Relaxed point defects in CoSSb (Pbca)

Each is one defect in a periodic cell, named by the atoms that it adds and removes. Nearby atoms may have rearranged, and its site needn't be the most stable one. Unless it was free, the lattice is the bulk crystal's, which may come from another functional.

One Co vacancy (Co31S32Sb32, charge +1), relaxed in r2SCAN:
95
Lattice="0 -11.8943 0 0 -5.9472 11.6427 -11.6433 -5.9472 0" pbc="T T T"
S -9.46 -15.934 0.726
S -10.852 -13.052 0.735
S -3.685 -10.042 0.744
S -5.05 -7.063 0.742
S -5.017 -13.013 0.752
S -9.49 -10.078 0.754
S -10.816 -7.114 0.8
S -3.675 -4.074 0.757
Co -8.771 -13.885 1.329
Co -2.948 -13.871 1.346
Co -11.555 -10.952 1.347
Co -5.712 -10.912 1.343
Co -8.804 -7.981 1.33
Co -2.996 -7.942 1.326
Co -5.729 -4.951 1.335
Sb -8.065 -5.648 2.037
Sb -6.498 -14.571 2.089
Sb -8.015 -11.612 2.093
Sb -6.512 -8.633 2.087
Sb -0.748 -8.571 2.111
Sb -2.216 -5.655 2.096
Sb -0.658 -2.697 2.071
Sb -2.181 -11.533 2.171
Sb -9.423 -14.578 3.7
Sb -3.603 -14.578 3.724
Sb -10.939 -11.627 3.727
Sb -5.126 -11.613 3.728
Sb -9.425 -8.652 3.724
Sb -3.62 -8.622 3.735
Sb -5.145 -5.658 3.712
Sb -11.019 -17.623 3.784
Co -8.697 -16.876 4.427
Co -5.908 -13.891 4.476
Co -0.093 -13.923 4.491
Co -8.648 -10.922 4.482
Co -2.845 -10.896 4.503
Co -0.086 -7.967 4.486
Co -5.912 -7.938 4.473
Co -2.836 -4.968 4.474
S -6.617 -15.993 5.045
S -7.972 -7.072 5.044
S -7.962 -13.026 5.066
S -2.152 -13.026 5.078
S -6.601 -10.039 5.06
S -0.806 -10.042 5.097
S -2.137 -7.069 5.065
S -0.781 -4.122 5.061
S -10.867 -19.702 6.585
S -9.514 -16.728 6.562
S -3.695 -16.72 6.569
S -10.868 -13.748 6.592
S -5.057 -13.747 6.58
S -9.51 -10.774 6.579
S -3.698 -10.77 6.598
S -5.046 -7.794 6.577
Co -5.752 -15.849 7.148
Co -11.567 -9.903 7.148
Co -8.818 -18.831 7.154
Co -11.566 -15.848 7.175
Co -8.823 -12.882 7.165
Co -2.999 -12.874 7.168
Co -5.743 -9.895 7.157
Co -2.987 -6.925 7.167
Sb -6.521 -18.126 7.909
Sb -8.044 -15.163 7.904
Sb -2.226 -15.155 7.901
Sb -6.526 -12.176 7.913
Sb -0.696 -12.183 7.926
Sb -8.039 -9.209 7.911
Sb -2.216 -9.205 7.923
Sb -0.691 -6.228 7.946
Sb -9.426 -18.134 9.535
Sb -3.601 -18.119 9.544
Sb -5.135 -15.15 9.531
Sb -3.613 -12.168 9.546
Sb -5.117 -9.203 9.54
Sb -10.97 -21.132 9.573
Sb -10.944 -15.15 9.569
Sb -9.43 -12.171 9.564
Co -5.889 -18.812 10.293
Co -8.653 -15.859 10.295
Co -2.842 -15.836 10.268
Co -5.903 -12.87 10.286
Co -0.079 -12.883 10.3
Co -8.633 -9.883 10.292
Co -2.826 -9.89 10.305
Co -0.068 -6.925 10.324
S -7.938 -19.676 10.869
S -6.591 -16.71 10.877
S -0.845 -16.692 10.868
S -7.959 -13.751 10.876
S -2.149 -13.736 10.861
S -6.582 -10.754 10.874
S -0.772 -10.771 10.893
S -2.126 -7.781 10.882

One Co vacancy (Co31S32Sb32, charge +3), loosely relaxed in r2SCAN:
95
Lattice="0 -11.8943 0 0 -5.9472 11.6427 -11.6433 -5.9472 0" pbc="T T T"
S -9.485 -15.943 0.725
S -10.853 -13.054 0.737
S -5.017 -13.026 0.75
S -3.703 -10.047 0.732
S -5.047 -7.072 0.743
S -9.498 -10.097 0.762
S -10.81 -7.162 0.762
S -3.683 -4.093 0.756
Co -8.78 -13.895 1.316
Co -2.959 -13.88 1.33
Co -11.555 -10.961 1.342
Co -5.706 -10.922 1.331
Co -8.816 -7.982 1.31
Co -3.001 -7.951 1.313
Co -5.73 -4.972 1.326
Sb -8.068 -5.65 2.036
Sb -6.507 -14.586 2.082
Sb -8.005 -11.627 2.098
Sb -2.2 -11.562 2.132
Sb -6.515 -8.641 2.087
Sb -0.753 -8.576 2.104
Sb -2.211 -5.668 2.095
Sb -0.676 -2.715 2.08
Sb -9.424 -14.588 3.707
Sb -3.609 -14.59 3.729
Sb -10.935 -11.636 3.736
Sb -5.118 -11.627 3.739
Sb -9.426 -8.664 3.731
Sb -3.616 -8.634 3.743
Sb -5.143 -5.674 3.716
Sb -10.99 -17.637 3.837
Co -8.687 -16.885 4.442
Co -5.911 -13.903 4.48
Co -0.095 -13.932 4.495
Co -8.637 -10.93 4.484
Co -2.822 -10.914 4.504
Co -5.91 -7.951 4.475
Co -0.086 -7.975 4.487
Co -2.834 -4.978 4.474
S -6.613 -16.001 5.048
S -7.967 -7.081 5.049
S -7.958 -13.032 5.07
S -2.143 -13.039 5.076
S -6.595 -10.047 5.062
S -0.8 -10.048 5.1
S -2.137 -7.075 5.07
S -0.781 -4.131 5.064
S -10.864 -19.691 6.586
S -9.509 -16.719 6.565
S -3.694 -16.711 6.567
S -10.86 -13.736 6.586
S -5.052 -13.737 6.577
S -9.506 -10.762 6.574
S -3.696 -10.763 6.584
S -5.041 -7.786 6.578
Co -5.749 -15.836 7.148
Co -11.561 -9.89 7.147
Co -8.815 -18.823 7.152
Co -11.561 -15.831 7.171
Co -8.824 -12.866 7.162
Co -3.002 -12.859 7.159
Co -5.732 -9.885 7.155
Co -2.988 -6.914 7.169
Sb -6.521 -18.114 7.904
Sb -8.043 -15.146 7.905
Sb -2.223 -15.143 7.891
Sb -6.524 -12.16 7.907
Sb -0.699 -12.168 7.921
Sb -8.031 -9.201 7.908
Sb -2.216 -9.194 7.918
Sb -0.685 -6.213 7.929
Sb -9.432 -18.124 9.538
Sb -3.611 -18.115 9.543
Sb -5.134 -15.137 9.531
Sb -3.619 -12.155 9.544
Sb -5.113 -9.19 9.543
Sb -10.961 -21.111 9.565
Sb -10.942 -15.145 9.57
Sb -9.433 -12.153 9.566
Co -5.895 -18.798 10.305
Co -8.656 -15.839 10.32
Co -2.839 -15.833 10.281
Co -5.91 -12.857 10.298
Co -0.086 -12.873 10.309
Co -8.633 -9.871 10.305
Co -2.826 -9.884 10.314
Co -0.072 -6.905 10.357
S -0.873 -16.707 10.831
S -7.934 -19.663 10.872
S -6.599 -16.7 10.885
S -7.947 -13.732 10.879
S -2.146 -13.722 10.861
S -0.778 -10.764 10.897
S -6.591 -10.742 10.872
S -2.122 -7.778 10.882

One Co vacancy (Co31S32Sb32, charge -1), relaxed in r2SCAN:
95
Lattice="0 -11.8943 0 0 -5.9472 11.6427 -11.6433 -5.9472 0" pbc="T T T"
S -9.465 -15.931 0.725
S -5.068 -7.047 0.741
S -10.878 -13.047 0.758
S -5.01 -13 0.758
S -9.479 -10.077 0.755
S -3.657 -10.014 0.765
S -10.809 -7.146 0.769
S -3.671 -4.057 0.773
Co -8.774 -13.881 1.333
Co -2.927 -13.841 1.349
Co -11.555 -10.928 1.349
Co -5.707 -10.901 1.35
Co -8.791 -7.988 1.331
Co -3.028 -7.886 1.332
Co -5.746 -4.945 1.339
Sb -8.083 -5.645 2.045
Sb -6.502 -14.563 2.086
Sb -8.013 -11.613 2.092
Sb -6.503 -8.626 2.088
Sb -0.784 -8.624 2.101
Sb -2.207 -5.657 2.097
Sb -0.647 -2.687 2.079
Sb -2.06 -11.488 2.182
Sb -11.064 -17.646 3.733
Sb -9.457 -14.582 3.689
Sb -3.588 -14.563 3.717
Sb -10.948 -11.621 3.722
Sb -5.103 -11.602 3.717
Sb -9.426 -8.646 3.722
Sb -3.616 -8.604 3.725
Sb -5.149 -5.65 3.708
Co -8.71 -16.875 4.428
Co -5.9 -13.885 4.468
Co -0.079 -13.93 4.517
Co -8.647 -10.918 4.475
Co -2.84 -10.88 4.504
Co -5.91 -7.932 4.475
Co -0.097 -7.93 4.475
Co -2.843 -4.962 4.471
S -6.623 -15.986 5.042
S -7.977 -7.069 5.047
S -7.97 -13.029 5.055
S -2.137 -13.015 5.08
S -6.596 -10.041 5.055
S -0.795 -10.038 5.093
S -2.144 -7.06 5.071
S -0.782 -4.127 5.068
S -10.872 -19.716 6.597
S -9.523 -16.732 6.559
S -3.696 -16.721 6.571
S -10.875 -13.752 6.589
S -5.052 -13.75 6.575
S -9.507 -10.786 6.58
S -3.695 -10.772 6.595
S -5.048 -7.796 6.578
Co -8.817 -18.833 7.157
Co -11.57 -15.854 7.175
Co -5.754 -15.85 7.152
Co -8.817 -12.888 7.167
Co -2.994 -12.877 7.169
Co -11.565 -9.917 7.17
Co -5.744 -9.899 7.157
Co -2.988 -6.93 7.172
Sb -6.522 -18.13 7.913
Sb -8.049 -15.171 7.904
Sb -2.221 -15.162 7.905
Sb -6.525 -12.183 7.907
Sb -0.697 -12.19 7.928
Sb -8.041 -9.217 7.909
Sb -2.216 -9.211 7.926
Sb -0.689 -6.234 7.942
Sb -9.432 -18.141 9.542
Sb -3.601 -18.122 9.547
Sb -5.131 -15.151 9.536
Sb -5.118 -9.205 9.542
Sb -10.977 -21.143 9.582
Sb -10.944 -15.168 9.561
Sb -9.43 -12.178 9.561
Sb -3.611 -12.174 9.551
Co -5.889 -18.818 10.29
Co -8.652 -15.865 10.287
Co -2.844 -15.841 10.266
Co -5.909 -12.87 10.278
Co -0.084 -12.89 10.299
Co -8.636 -9.889 10.288
Co -2.829 -9.893 10.305
Co -0.068 -6.948 10.301
S -7.945 -19.682 10.87
S -6.581 -16.716 10.883
S -0.845 -16.727 10.862
S -7.959 -13.758 10.87
S -2.155 -13.739 10.876
S -6.586 -10.757 10.874
S -0.769 -10.776 10.897
S -2.126 -7.788 10.883

One Co vacancy (Co31S32Sb32, charge +2, atomic moments summing to 0.9 μB), loosely relaxed in r2SCAN:
95
Lattice="0 -11.8943 0 0 -5.9472 11.6427 -11.6433 -5.9472 0" pbc="T T T"
S -9.476 -15.943 0.725
S -10.855 -13.049 0.735
S -3.695 -10.037 0.738
S -5.051 -7.064 0.742
S -5.019 -13.016 0.753
S -9.489 -10.088 0.76
S -10.812 -7.17 0.768
S -3.68 -4.08 0.757
Co -8.78 -13.891 1.323
Co -2.955 -13.873 1.343
Co -11.554 -10.95 1.345
Co -5.709 -10.911 1.339
Co -8.812 -7.978 1.325
Co -2.999 -7.938 1.318
Co -5.729 -4.959 1.336
Sb -8.065 -5.646 2.04
Sb -6.503 -14.576 2.086
Sb -8.009 -11.62 2.095
Sb -2.189 -11.538 2.146
Sb -6.513 -8.633 2.088
Sb -0.754 -8.562 2.108
Sb -2.216 -5.655 2.099
Sb -0.675 -2.71 2.089
Sb -9.423 -14.582 3.704
Sb -3.606 -14.584 3.729
Sb -10.939 -11.63 3.73
Sb -5.123 -11.618 3.73
Sb -9.423 -8.657 3.732
Sb -3.617 -8.625 3.735
Sb -5.142 -5.664 3.716
Sb -11.002 -17.632 3.822
Co -8.691 -16.878 4.435
Co -5.91 -13.894 4.476
Co -0.091 -13.928 4.502
Co -8.644 -10.927 4.481
Co -2.831 -10.902 4.495
Co -0.085 -7.968 4.487
Co -5.91 -7.943 4.473
Co -2.834 -4.972 4.48
S -6.614 -15.994 5.045
S -7.967 -7.074 5.047
S -7.96 -13.028 5.066
S -2.149 -13.029 5.074
S -6.598 -10.042 5.058
S -0.799 -10.045 5.095
S -2.138 -7.073 5.07
S -0.779 -4.127 5.067
S -10.864 -19.697 6.591
S -9.509 -16.726 6.566
S -3.695 -16.718 6.573
S -10.861 -13.745 6.588
S -5.056 -13.744 6.577
S -9.505 -10.77 6.577
S -3.696 -10.768 6.585
S -5.044 -7.792 6.577
Co -5.751 -15.844 7.147
Co -8.812 -18.829 7.155
Co -11.564 -15.841 7.172
Co -8.821 -12.877 7.162
Co -3.001 -12.868 7.161
Co -11.56 -9.9 7.152
Co -5.738 -9.893 7.153
Co -2.988 -6.923 7.174
Sb -6.517 -18.121 7.909
Sb -8.043 -15.156 7.904
Sb -2.225 -15.147 7.894
Sb -6.522 -12.171 7.911
Sb -0.699 -12.176 7.924
Sb -8.033 -9.207 7.911
Sb -2.219 -9.206 7.919
Sb -0.684 -6.225 7.933
Sb -9.426 -18.131 9.537
Sb -3.611 -18.117 9.545
Sb -5.139 -15.148 9.528
Sb -3.618 -12.162 9.541
Sb -5.119 -9.2 9.54
Sb -10.958 -21.116 9.564
Sb -10.945 -15.155 9.562
Sb -9.423 -12.168 9.56
Co -5.895 -18.808 10.299
Co -8.655 -15.847 10.305
Co -2.843 -15.832 10.272
Co -5.906 -12.868 10.291
Co -0.083 -12.876 10.302
Co -8.632 -9.882 10.299
Co -2.829 -9.888 10.308
Co -0.068 -6.908 10.361
S -0.868 -16.702 10.817
S -7.938 -19.673 10.872
S -6.595 -16.706 10.882
S -7.953 -13.742 10.88
S -2.15 -13.725 10.858
S -6.584 -10.752 10.876
S -0.775 -10.765 10.896
S -2.13 -7.779 10.886

One Co vacancy (Co31S32Sb32, charge -2, atomic moments summing to 1 μB), loosely relaxed in r2SCAN:
95
Lattice="0 -11.8943 0 0 -5.9472 11.6427 -11.6433 -5.9472 0" pbc="T T T"
S -9.458 -15.934 0.716
S -5.066 -7.058 0.746
S -10.883 -13.042 0.764
S -5.024 -13.004 0.759
S -9.484 -10.074 0.757
S -3.66 -10.027 0.771
S -10.821 -7.143 0.757
S -3.677 -4.084 0.765
Co -8.778 -13.88 1.339
Co -2.955 -13.849 1.346
Co -11.56 -10.919 1.349
Co -8.8 -7.981 1.33
Co -3.017 -7.895 1.338
Co -5.752 -4.96 1.341
Co -5.722 -10.899 1.35
Sb -6.506 -14.573 2.091
Sb -8.019 -11.613 2.093
Sb -0.759 -8.651 2.111
Sb -6.513 -8.625 2.088
Sb -2.208 -5.663 2.096
Sb -8.09 -5.642 2.056
Sb -0.658 -2.671 2.08
Sb -2.079 -11.534 2.166
Sb -11.044 -17.612 3.681
Sb -9.459 -14.592 3.695
Sb -3.587 -14.556 3.716
Sb -10.954 -11.618 3.721
Sb -5.097 -11.605 3.711
Sb -9.434 -8.634 3.718
Sb -3.611 -8.61 3.723
Sb -5.143 -5.649 3.711
Co -8.696 -16.873 4.452
Co -5.894 -13.883 4.472
Co -0.075 -13.903 4.517
Co -8.655 -10.912 4.471
Co -2.846 -10.88 4.502
Co -5.907 -7.933 4.471
Co -0.1 -7.92 4.482
Co -2.839 -4.961 4.473
S -7.97 -13.026 5.049
S -7.972 -7.066 5.047
S -6.604 -15.983 5.055
S -2.132 -13.007 5.081
S -6.598 -10.041 5.051
S -0.785 -10.043 5.094
S -2.144 -7.059 5.071
S -0.78 -4.114 5.065
S -10.87 -19.708 6.593
S -9.523 -16.732 6.562
S -3.689 -16.719 6.573
S -10.871 -13.75 6.592
S -5.048 -13.745 6.576
S -9.507 -10.783 6.576
S -3.695 -10.768 6.597
S -5.048 -7.797 6.575
Co -8.812 -18.834 7.159
Co -11.567 -15.851 7.185
Co -5.743 -15.846 7.157
Co -8.813 -12.885 7.167
Co -2.99 -12.876 7.174
Co -11.561 -9.91 7.172
Co -5.747 -9.899 7.156
Co -2.991 -6.929 7.174
Sb -6.518 -18.128 7.913
Sb -8.045 -15.172 7.905
Sb -2.217 -15.159 7.907
Sb -6.523 -12.183 7.912
Sb -0.696 -12.188 7.926
Sb -8.041 -9.219 7.908
Sb -2.214 -9.211 7.923
Sb -0.689 -6.23 7.937
Sb -9.432 -18.142 9.542
Sb -3.601 -18.124 9.549
Sb -5.13 -15.154 9.542
Sb -5.12 -9.209 9.54
Sb -10.972 -21.141 9.584
Sb -10.945 -15.165 9.562
Sb -9.431 -12.176 9.559
Sb -3.61 -12.181 9.553
Co -5.891 -18.82 10.288
Co -8.652 -15.863 10.287
Co -2.843 -15.843 10.264
Co -5.909 -12.875 10.282
Co -0.083 -12.887 10.298
Co -8.627 -9.891 10.285
Co -2.83 -9.898 10.297
Co -0.075 -6.945 10.289
S -7.946 -19.681 10.873
S -6.585 -16.717 10.885
S -0.841 -16.721 10.857
S -7.963 -13.757 10.872
S -2.152 -13.743 10.882
S -6.583 -10.763 10.877
S -0.77 -10.775 10.895
S -2.132 -7.795 10.884

One Sb vacancy (Co32S32Sb31, charge +1, atomic moments summing to 1.9 μB), loosely relaxed in r2SCAN:
95
Lattice="0 -11.8943 0 0 -5.9472 11.6427 -11.6433 -5.9472 0" pbc="T T T"
S -9.504 -15.983 0.696
S -10.868 -13.017 0.736
S -5.045 -13.024 0.767
S -3.668 -10.061 0.771
S -9.498 -10.047 0.764
S -5.06 -7.073 0.758
S -3.689 -4.092 0.769
S -10.849 -7.084 0.854
Co -11.57 -16.829 1.108
Co -8.815 -13.885 1.323
Co -11.563 -10.922 1.343
Co -5.73 -10.911 1.347
Co -2.987 -7.953 1.339
Co -5.771 -4.966 1.348
Co -2.978 -13.886 1.373
Co -8.812 -7.942 1.358
Sb -0.698 -8.654 2.046
Sb -6.529 -14.58 2.101
Sb -8.025 -11.614 2.086
Sb -2.14 -11.611 2.098
Sb -6.514 -8.63 2.102
Sb -8.096 -5.661 2.108
Sb -2.219 -5.667 2.087
Sb -0.693 -2.712 2.148
Sb -9.451 -14.66 3.691
Sb -3.613 -14.584 3.736
Sb -10.915 -11.652 3.69
Sb -5.102 -11.603 3.718
Sb -9.441 -8.609 3.746
Sb -3.585 -8.641 3.72
Sb -5.143 -5.66 3.717
Co -8.577 -16.869 4.497
Co -5.888 -13.876 4.481
Co -8.641 -10.914 4.462
Co -2.739 -10.914 4.491
Co -5.885 -7.955 4.478
Co -0.093 -7.993 4.461
Co -2.828 -4.982 4.476
Co -0.138 -14.093 4.614
S -7.976 -13.039 5.039
S -6.534 -15.966 5.086
S -2.122 -13.078 5.105
S -6.581 -10.053 5.051
S -0.808 -9.991 5.116
S -7.931 -7.078 5.071
S -2.146 -7.07 5.061
S -0.811 -4.187 5.053
S -9.504 -10.761 6.544
S -10.839 -19.614 6.566
S -9.508 -16.712 6.58
S -3.681 -16.726 6.581
S -10.854 -13.745 6.566
S -5.046 -13.744 6.587
S -3.683 -10.786 6.579
S -5.036 -7.807 6.583
Co -11.581 -15.839 7.14
Co -11.591 -9.887 7.073
Co -8.791 -18.814 7.165
Co -5.718 -15.843 7.176
Co -8.815 -12.879 7.15
Co -3.001 -12.881 7.172
Co -5.734 -9.909 7.157
Co -2.983 -6.931 7.174
Sb -6.497 -18.126 7.923
Sb -8.039 -15.161 7.911
Sb -2.228 -15.158 7.911
Sb -6.521 -12.184 7.912
Sb -0.714 -12.163 7.919
Sb -8.028 -9.205 7.889
Sb -2.229 -9.215 7.923
Sb -0.685 -6.231 7.899
Sb -10.94 -21.072 9.482
Sb -9.418 -18.111 9.535
Sb -9.423 -12.172 9.543
Sb -5.13 -9.212 9.546
Sb -3.606 -18.135 9.56
Sb -5.138 -15.151 9.554
Sb -10.957 -15.134 9.572
Sb -3.618 -12.175 9.553
Co -5.894 -18.821 10.298
Co -8.657 -15.832 10.298
Co -2.833 -15.844 10.292
Co -5.91 -12.871 10.297
Co -0.073 -12.86 10.276
Co -8.652 -9.88 10.254
Co -2.836 -9.898 10.306
Co -0.084 -6.871 10.344
S -0.819 -16.684 10.791
S -7.957 -19.683 10.866
S -6.59 -16.713 10.892
S -7.97 -13.739 10.893
S -2.145 -13.737 10.874
S -6.603 -10.761 10.88
S -0.777 -10.759 10.89
S -2.138 -7.788 10.906

One Sb vacancy (Co32S32Sb31, charge +3, atomic moments summing to 2 μB), relaxed in r2SCAN:
95
Lattice="0 -11.8943 0 0 -5.9472 11.6427 -11.6433 -5.9472 0" pbc="T T T"
S -9.495 -15.996 0.684
S -10.864 -13.044 0.729
S -5.047 -13.034 0.764
S -9.497 -10.063 0.762
S -3.678 -10.073 0.759
S -5.06 -7.085 0.757
S -3.699 -4.107 0.768
S -10.852 -7.116 0.858
Co -11.571 -16.882 1.027
Co -8.811 -13.912 1.315
Co -11.56 -10.945 1.338
Co -5.726 -10.923 1.335
Co -2.984 -7.971 1.326
Co -2.991 -13.901 1.367
Co -8.826 -7.954 1.358
Co -5.774 -4.979 1.354
Sb -6.522 -14.594 2.105
Sb -8.02 -11.633 2.08
Sb -2.145 -11.63 2.088
Sb -0.702 -8.671 2.053
Sb -6.515 -8.649 2.099
Sb -8.102 -5.671 2.115
Sb -2.22 -5.682 2.084
Sb -0.715 -2.736 2.149
Sb -9.443 -14.675 3.701
Sb -3.616 -14.599 3.74
Sb -10.917 -11.679 3.694
Sb -5.1 -11.628 3.718
Sb -9.466 -8.657 3.723
Sb -3.579 -8.661 3.72
Sb -5.135 -5.675 3.722
Co -5.893 -13.897 4.491
Co -8.636 -10.945 4.457
Co -2.737 -10.93 4.493
Co -5.875 -7.977 4.479
Co -0.089 -8.019 4.471
Co -2.829 -5.003 4.478
Co -8.594 -16.952 4.643
Co -0.138 -14.094 4.611
S -7.897 -7.158 5.027
S -0.81 -4.22 5.047
S -6.529 -15.984 5.111
S -7.973 -13.061 5.055
S -2.129 -13.082 5.1
S -6.574 -10.075 5.05
S -0.825 -10.001 5.14
S -2.142 -7.089 5.063
S -9.499 -10.741 6.534
S -10.835 -19.587 6.554
S -3.68 -16.717 6.579
S -9.549 -16.64 6.637
S -10.858 -13.724 6.572
S -5.043 -13.731 6.592
S -3.687 -10.777 6.575
S -5.023 -7.798 6.579
Co -11.576 -9.849 7.05
Co -8.774 -18.758 7.087
Co -11.587 -15.812 7.159
Co -5.713 -15.828 7.181
Co -8.822 -12.855 7.154
Co -3.005 -12.864 7.168
Co -5.728 -9.892 7.154
Co -2.974 -6.915 7.175
Sb -6.485 -18.106 7.914
Sb -8.021 -15.118 7.936
Sb -2.231 -15.138 7.892
Sb -6.519 -12.166 7.911
Sb -0.721 -12.148 7.917
Sb -8.022 -9.181 7.872
Sb -2.245 -9.196 7.929
Sb -0.676 -6.195 7.898
Sb -10.929 -21.041 9.457
Sb -9.409 -18.087 9.527
Sb -3.613 -18.123 9.558
Sb -10.959 -15.115 9.591
Sb -5.128 -15.131 9.559
Sb -9.417 -12.151 9.55
Sb -3.624 -12.159 9.556
Sb -5.127 -9.197 9.554
Co -5.903 -18.803 10.3
Co -8.658 -15.814 10.307
Co -2.832 -15.828 10.283
Co -5.917 -12.86 10.301
Co -0.071 -12.846 10.274
Co -8.651 -9.858 10.253
Co -2.834 -9.886 10.314
Co -0.066 -6.836 10.418
S -0.855 -16.639 10.726
S -7.952 -19.668 10.861
S -6.593 -16.696 10.891
S -7.967 -13.723 10.903
S -2.141 -13.718 10.868
S -6.603 -10.751 10.878
S -0.778 -10.748 10.901
S -2.139 -7.771 10.918

One Sb vacancy (Co32S32Sb31, charge -1, atomic moments summing to 3.9 μB), loosely relaxed in r2SCAN:
95
Lattice="0 -11.8943 0 0 -5.9472 11.6427 -11.6433 -5.9472 0" pbc="T T T"
S -9.493 -15.966 0.723
S -10.868 -13.012 0.758
S -5.048 -13.016 0.764
S -3.656 -10.062 0.78
S -9.5 -10.037 0.761
S -10.85 -7.058 0.777
S -5.053 -7.07 0.754
S -3.68 -4.085 0.765
Co -11.536 -16.798 1.231
Co -8.809 -13.881 1.339
Co -11.564 -10.905 1.347
Co -8.803 -7.932 1.337
Co -2.985 -7.938 1.35
Co -5.762 -4.96 1.344
Co -2.975 -13.875 1.356
Co -5.74 -10.907 1.35
Sb -6.521 -14.577 2.104
Sb -8.037 -11.604 2.095
Sb -2.124 -11.601 2.123
Sb -6.517 -8.621 2.097
Sb -0.694 -8.644 2.092
Sb -8.089 -5.656 2.102
Sb -2.215 -5.652 2.094
Sb -0.673 -2.66 2.114
Sb -9.459 -14.644 3.699
Sb -3.592 -14.573 3.727
Sb -10.943 -11.612 3.722
Sb -5.102 -11.593 3.714
Sb -9.451 -8.574 3.71
Sb -3.595 -8.631 3.717
Sb -5.141 -5.654 3.716
Co -8.572 -16.859 4.501
Co -0.121 -13.973 4.531
Co -5.882 -13.871 4.477
Co -8.648 -10.893 4.463
Co -2.766 -10.893 4.493
Co -0.102 -7.972 4.467
Co -5.891 -7.945 4.479
Co -2.845 -4.985 4.477
S -7.978 -13.03 5.034
S -6.547 -15.964 5.08
S -2.125 -13.029 5.079
S -6.587 -10.045 5.055
S -0.823 -9.984 5.102
S -7.938 -7.074 5.065
S -2.152 -7.065 5.06
S -0.794 -4.167 5.075
S -10.864 -19.693 6.571
S -9.515 -16.735 6.571
S -3.685 -16.728 6.581
S -10.861 -13.757 6.568
S -5.041 -13.75 6.584
S -9.501 -10.775 6.562
S -3.688 -10.789 6.588
S -5.044 -7.811 6.584
Co -11.584 -15.861 7.134
Co -8.812 -12.889 7.147
Co -8.81 -18.834 7.164
Co -5.729 -15.848 7.174
Co -2.993 -12.89 7.171
Co -11.565 -9.925 7.155
Co -5.737 -9.914 7.165
Co -2.988 -6.938 7.166
Sb -6.514 -18.133 7.917
Sb -8.044 -15.173 7.905
Sb -2.214 -15.172 7.911
Sb -6.522 -12.195 7.91
Sb -0.698 -12.195 7.913
Sb -8.033 -9.215 7.901
Sb -2.227 -9.218 7.916
Sb -0.69 -6.251 7.911
Sb -10.95 -21.109 9.519
Sb -9.425 -18.131 9.541
Sb -3.607 -18.135 9.549
Sb -10.959 -15.158 9.544
Sb -9.429 -12.19 9.534
Sb -5.127 -9.212 9.549
Sb -5.13 -15.16 9.552
Sb -3.606 -12.189 9.554
Co -5.9 -18.824 10.294
Co -8.661 -15.85 10.289
Co -2.842 -15.85 10.278
Co -5.904 -12.877 10.287
Co -0.075 -12.879 10.29
Co -8.651 -9.901 10.266
Co -2.832 -9.904 10.296
Co -0.078 -6.929 10.284
S -0.793 -16.718 10.812
S -7.962 -19.695 10.873
S -6.594 -16.714 10.888
S -2.141 -13.754 10.883
S -7.966 -13.746 10.872
S -6.596 -10.767 10.878
S -0.77 -10.769 10.889
S -2.137 -7.796 10.887

One Sb vacancy (Co32S32Sb31, charge -2, atomic moments summing to 1 μB), loosely relaxed in r2SCAN:
95
Lattice="0 -11.8943 0 0 -5.9472 11.6427 -11.6433 -5.9472 0" pbc="T T T"
S -9.492 -15.963 0.731
S -10.876 -13.011 0.762
S -5.048 -13.02 0.765
S -3.651 -10.062 0.779
S -9.502 -10.038 0.763
S -10.854 -7.052 0.775
S -5.054 -7.072 0.76
S -3.681 -4.089 0.766
Co -11.53 -16.796 1.258
Co -8.813 -13.88 1.344
Co -11.569 -10.897 1.35
Co -8.802 -7.935 1.34
Co -2.974 -13.877 1.355
Co -5.74 -10.91 1.35
Co -2.984 -7.937 1.355
Co -5.765 -4.961 1.351
Sb -6.529 -14.578 2.108
Sb -8.036 -11.602 2.099
Sb -2.127 -11.596 2.142
Sb -6.518 -8.626 2.101
Sb -0.695 -8.644 2.116
Sb -8.091 -5.66 2.111
Sb -2.214 -5.653 2.099
Sb -0.674 -2.649 2.115
Sb -9.471 -14.645 3.711
Sb -3.593 -14.582 3.731
Sb -10.949 -11.614 3.726
Sb -5.109 -11.606 3.716
Sb -9.458 -8.568 3.713
Sb -3.59 -8.649 3.731
Sb -5.138 -5.662 3.72
Co -8.577 -16.862 4.506
Co -0.121 -13.952 4.528
Co -5.89 -13.88 4.476
Co -8.658 -10.888 4.461
Co -2.819 -10.912 4.481
Co -0.09 -7.953 4.476
Co -5.894 -7.947 4.478
Co -2.847 -4.997 4.479
S -7.979 -13.03 5.033
S -0.686 -10.133 4.993
S -6.555 -15.972 5.081
S -2.137 -13.017 5.067
S -6.595 -10.047 5.053
S -7.942 -7.07 5.067
S -2.141 -7.09 5.069
S -0.793 -4.16 5.076
S -10.868 -19.684 6.569
S -9.52 -16.727 6.569
S -3.684 -16.726 6.58
S -10.876 -13.762 6.562
S -5.043 -13.746 6.581
S -9.505 -10.773 6.564
S -3.682 -10.776 6.573
S -5.045 -7.807 6.581
Co -8.813 -12.886 7.149
Co -8.807 -18.828 7.168
Co -11.569 -15.843 7.16
Co -5.729 -15.847 7.172
Co -2.992 -12.881 7.166
Co -11.562 -9.91 7.15
Co -5.74 -9.91 7.161
Co -2.993 -6.938 7.169
Sb -6.514 -18.129 7.917
Sb -8.046 -15.175 7.904
Sb -2.216 -15.161 7.906
Sb -6.522 -12.191 7.91
Sb -0.695 -12.174 7.906
Sb -8.035 -9.214 7.903
Sb -2.203 -9.22 7.891
Sb -0.69 -6.247 7.906
Sb -10.951 -21.103 9.519
Sb -9.43 -18.127 9.542
Sb -3.605 -18.134 9.55
Sb -10.951 -15.156 9.538
Sb -9.432 -12.187 9.536
Sb -3.607 -12.183 9.546
Sb -5.122 -9.214 9.542
Sb -5.129 -15.158 9.552
Co -5.899 -18.825 10.292
Co -8.659 -15.849 10.294
Co -2.839 -15.846 10.274
Co -5.905 -12.876 10.29
Co -0.078 -12.876 10.287
Co -8.653 -9.899 10.273
Co -2.833 -9.899 10.292
Co -0.078 -6.926 10.285
S -0.799 -16.712 10.804
S -7.964 -19.69 10.873
S -6.592 -16.713 10.888
S -7.967 -13.745 10.874
S -2.142 -13.748 10.884
S -6.596 -10.764 10.883
S -0.77 -10.764 10.886
S -2.137 -7.797 10.887
